Relaxed structures from a DFT study of the Σ11 (332)[1-10] symmetric tilt grain boundary in fcc Ag

They can include metastable forms and reference structures, such as a clean host or a free molecule. Learned potentials proposed many of the starting structures, and made any amorphous part.

One form of the boundary (Ag64), relaxed in r2SCAN:
64
Lattice="2.9027 0 0 0 13.6149 0 0 0 28.5864" pbc="T T T"
Ag 0.726 0.282 0.435
Ag 2.177 2.786 0.803
Ag 0.726 5.277 1.17
Ag 2.177 7.745 1.614
Ag 0.726 10.238 2.093
Ag 2.177 12.635 2.661
Ag 0.726 1.559 2.998
Ag 2.177 4.065 3.389
Ag 0.726 6.494 3.787
Ag 2.177 9.062 4.203
Ag 0.726 11.403 5.034
Ag 2.177 0.327 5.157
Ag 0.726 2.928 5.579
Ag 2.177 5.302 6.167
Ag 0.726 7.792 6.215
Ag 0.726 0.985 7.474
Ag 2.177 12.109 7.522
Ag 0.726 9.736 8.11
Ag 2.177 7.134 8.532
Ag 0.726 4.595 8.655
Ag 2.177 2.254 9.486
Ag 0.726 13.302 9.902
Ag 2.177 10.872 10.3
Ag 0.726 8.366 10.691
Ag 2.177 5.827 11.028
Ag 0.726 3.431 11.596
Ag 2.177 0.937 12.075
Ag 0.726 12.085 12.519
Ag 2.177 9.593 12.886
Ag 0.726 7.09 13.254
Ag 2.177 4.641 13.747
Ag 0.726 2.167 14.235
Ag 2.177 13.333 14.728
Ag 0.726 10.829 15.096
Ag 2.177 8.338 15.463
Ag 0.726 5.87 15.908
Ag 2.177 3.377 16.386
Ag 0.726 0.98 16.955
Ag 2.177 12.056 17.291
Ag 0.726 9.55 17.682
Ag 2.177 7.121 18.08
Ag 0.726 4.553 18.496
Ag 2.177 2.212 19.327
Ag 0.726 13.288 19.45
Ag 2.177 10.687 19.872
Ag 2.177 5.822 20.509
Ag 0.726 8.313 20.46
Ag 0.726 1.506 21.815
Ag 2.177 12.63 21.767
Ag 2.177 3.879 22.404
Ag 0.726 6.481 22.825
Ag 2.177 9.02 22.949
Ag 0.726 11.361 23.78
Ag 2.177 0.313 24.195
Ag 0.726 2.743 24.593
Ag 2.177 5.248 24.985
Ag 0.726 7.788 25.321
Ag 2.177 10.184 25.889
Ag 0.726 12.678 26.368
Ag 2.177 1.53 26.812
Ag 0.726 4.022 27.179
Ag 2.177 6.525 27.547
Ag 0.726 8.974 28.041
Ag 2.177 11.448 28.528

One form of the boundary (Ag58), relaxed in r2SCAN:
{"group": "Pbam", "cell": {"a": 13.615, "b": 25.921, "c": 2.903}, "sites": [["Ag", "2d", 0, 0.5, 0.5], ["Ag", "4g", 0.001, 0.3164, 0], ["Ag", "4g", 0.0456, 0.0503, 0], ["Ag", "4g", 0.0928, 0.5865, 0], ["Ag", "4g", 0.1362, 0.7745, 0], ["Ag", "4g", 0.1417, 0.1496, 0], ["Ag", "4g", 0.1813, 0.4839, 0], ["Ag", "4g", 0.226, 0.8826, 0], ["Ag", "4h", 0.0464, 0.2267, 0.5], ["Ag", "4h", 0.0479, 0.8667, 0.5], ["Ag", "4h", 0.0916, 0.3997, 0.5], ["Ag", "4h", 0.1371, 0.9672, 0.5], ["Ag", "4h", 0.1843, 0.678, 0.5], ["Ag", "4h", 0.1905, 0.2987, 0.5], ["Ag", "4h", 0.2296, 0.068, 0.5]]}

One form of the boundary (Ag62), relaxed in r2SCAN:
62
Lattice="2.9027 0 0 0 13.6149 0 0 0 27.821" pbc="T T T"
Ag 2.177 10.058 0.433
Ag 0.726 12.624 0.571
Ag 2.177 1.68 0.799
Ag 0.726 4.265 1.126
Ag 2.177 6.744 1.739
Ag 0.726 0.464 2.937
Ag 0.726 8.926 2.938
Ag 2.177 11.487 2.897
Ag 2.177 3.087 3.305
Ag 0.726 5.484 3.78
Ag 2.177 1.185 5.22
Ag 0.726 12.306 5.274
Ag 2.177 9.797 5.357
Ag 0.726 7.34 5.78
Ag 2.177 4.689 6.122
Ag 0.726 2.445 7.217
Ag 2.177 13.452 7.606
Ag 0.726 10.918 7.736
Ag 2.177 8.428 8.018
Ag 0.726 5.9 8.352
Ag 2.177 3.596 9.297
Ag 0.726 1.09 9.787
Ag 2.177 12.119 10.044
Ag 0.726 9.588 10.272
Ag 2.177 7.072 10.594
Ag 0.726 4.725 11.402
Ag 2.177 2.32 12.006
Ag 0.726 13.355 12.271
Ag 2.177 10.764 12.52
Ag 0.726 8.249 12.82
Ag 2.177 5.872 13.489
Ag 0.726 3.557 14.343
Ag 2.177 0.991 14.481
Ag 0.726 11.935 14.709
Ag 2.177 9.35 15.036
Ag 0.726 6.871 15.649
Ag 0.726 2.127 16.808
Ag 2.177 4.689 16.849
Ag 2.177 13.151 16.848
Ag 0.726 10.528 17.215
Ag 2.177 8.131 17.69
Ag 0.726 12.43 19.131
Ag 2.177 1.309 19.185
Ag 0.726 3.818 19.268
Ag 2.177 6.275 19.691
Ag 0.726 8.926 20.032
Ag 2.177 11.17 21.127
Ag 0.726 0.163 21.517
Ag 2.177 2.697 21.646
Ag 0.726 5.186 21.929
Ag 2.177 7.715 22.263
Ag 0.726 10.019 23.208
Ag 2.177 12.525 23.697
Ag 0.726 1.496 23.955
Ag 2.177 4.027 24.182
Ag 0.726 6.542 24.504
Ag 2.177 8.89 25.313
Ag 0.726 11.295 25.917
Ag 2.177 0.26 26.181
Ag 0.726 2.851 26.43
Ag 2.177 5.366 26.731
Ag 0.726 7.743 27.399

One form of the boundary (Ag64), relaxed in r2SCAN:
64
Lattice="2.9027 0 0 0 13.6149 0 0 0 28.6434" pbc="T T T"
Ag 1.451 10.238 0.141
Ag 0 12.708 0.544
Ag 1.451 1.626 0.864
Ag 0 4.143 1.212
Ag 1.451 6.591 1.73
Ag 0 9.038 2.311
Ag 1.451 11.44 2.847
Ag 0 0.334 3.06
Ag 1.451 2.929 3.388
Ag 0 5.413 3.872
Ag 1.451 7.89 4.45
Ag 0 10.224 5.286
Ag 1.451 12.726 5.385
Ag 0 1.653 5.483
Ag 1.451 4.215 6.036
Ag 0 6.614 6.501
Ag 1.451 2.155 7.786
Ag 1.451 10.817 7.836
Ag 0 13.302 7.812
Ag 0 8.438 8.524
Ag 1.451 5.837 8.864
Ag 0 3.492 9.722
Ag 1.451 0.848 10.16
Ag 0 11.964 10.309
Ag 1.451 9.544 10.719
Ag 0 7.041 11.11
Ag 1.451 4.657 11.807
Ag 0 2.15 12.286
Ag 1.451 13.226 12.644
Ag 0 10.743 12.949
Ag 1.451 8.254 13.325
Ag 0 5.834 13.925
Ag 1.451 3.377 14.462
Ag 0 0.907 14.865
Ag 1.451 11.989 15.186
Ag 0 9.472 15.534
Ag 1.451 7.024 16.052
Ag 0 4.577 16.632
Ag 1.451 2.175 17.169
Ag 0 13.281 17.381
Ag 1.451 10.686 17.71
Ag 0 8.202 18.194
Ag 1.451 5.725 18.771
Ag 0 3.391 19.608
Ag 1.451 0.889 19.707
Ag 0 11.962 19.805
Ag 1.451 9.4 20.357
Ag 0 7.001 20.823
Ag 0 0.313 22.134
Ag 1.451 11.46 22.108
Ag 1.451 2.798 22.157
Ag 0 5.177 22.845
Ag 1.451 7.778 23.186
Ag 0 10.123 24.043
Ag 1.451 12.767 24.481
Ag 0 1.651 24.631
Ag 1.451 4.071 25.041
Ag 0 6.574 25.432
Ag 1.451 8.957 26.129
Ag 0 11.465 26.608
Ag 1.451 0.389 26.966
Ag 0 2.871 27.27
Ag 1.451 5.361 27.647
Ag 0 7.781 28.247

The cleaved cell (Ag58), relaxed in r2SCAN:
58
Lattice="2.9027 0 0 0 13.6149 0 0 0 38.9212" pbc="T T F"
Ag 1.454 10.75 6.978
Ag 0.003 8.312 7.324
Ag 1.454 5.875 7.762
Ag 0.003 3.432 8.194
Ag 1.454 0.999 8.603
Ag 0.003 12.165 8.972
Ag 1.454 9.618 9.519
Ag 0.003 7.121 9.939
Ag 1.454 4.645 10.388
Ag 0.003 2.176 10.83
Ag 1.454 13.303 11.21
Ag 0.003 10.846 11.652
Ag 1.454 8.357 12.1
Ag 0.003 5.875 12.555
Ag 1.454 3.427 13.023
Ag 0.003 0.936 13.406
Ag 1.454 12.082 13.819
Ag 0.003 9.604 14.257
Ag 1.454 7.107 14.705
Ag 0.003 4.703 15.243
Ag 1.454 2.174 15.593
Ag 0.003 13.289 16.016
Ag 1.454 10.86 16.425
Ag 0.003 8.284 16.832
Ag 1.454 5.937 17.621
Ag 0.003 3.409 17.75
Ag 1.454 0.814 18.183
Ag 1.454 9.566 18.845
Ag 0.003 12.061 18.804
Ag 1.454 2.758 20.076
Ag 0.003 5.254 20.117
Ag 1.454 7.621 20.738
Ag 0.003 10.217 21.171
Ag 1.454 12.745 21.301
Ag 0.003 1.477 22.089
Ag 1.454 4.053 22.496
Ag 0.003 6.482 22.906
Ag 1.454 8.981 23.328
Ag 0.003 11.51 23.679
Ag 1.454 0.3 24.216
Ag 0.003 2.796 24.665
Ag 1.454 5.274 25.102
Ag 0.003 7.743 25.515
Ag 1.454 10.234 25.898
Ag 0.003 12.682 26.366
Ag 1.454 1.549 26.821
Ag 0.003 4.039 27.269
Ag 1.454 6.496 27.711
Ag 0.003 8.983 28.091
Ag 1.454 11.453 28.533
Ag 0.003 0.313 28.982
Ag 1.454 2.81 29.402
Ag 0.003 5.357 29.949
Ag 1.454 7.806 30.318
Ag 0.003 10.24 30.727
Ag 1.454 12.682 31.159
Ag 0.003 1.504 31.597
Ag 1.454 3.942 31.943
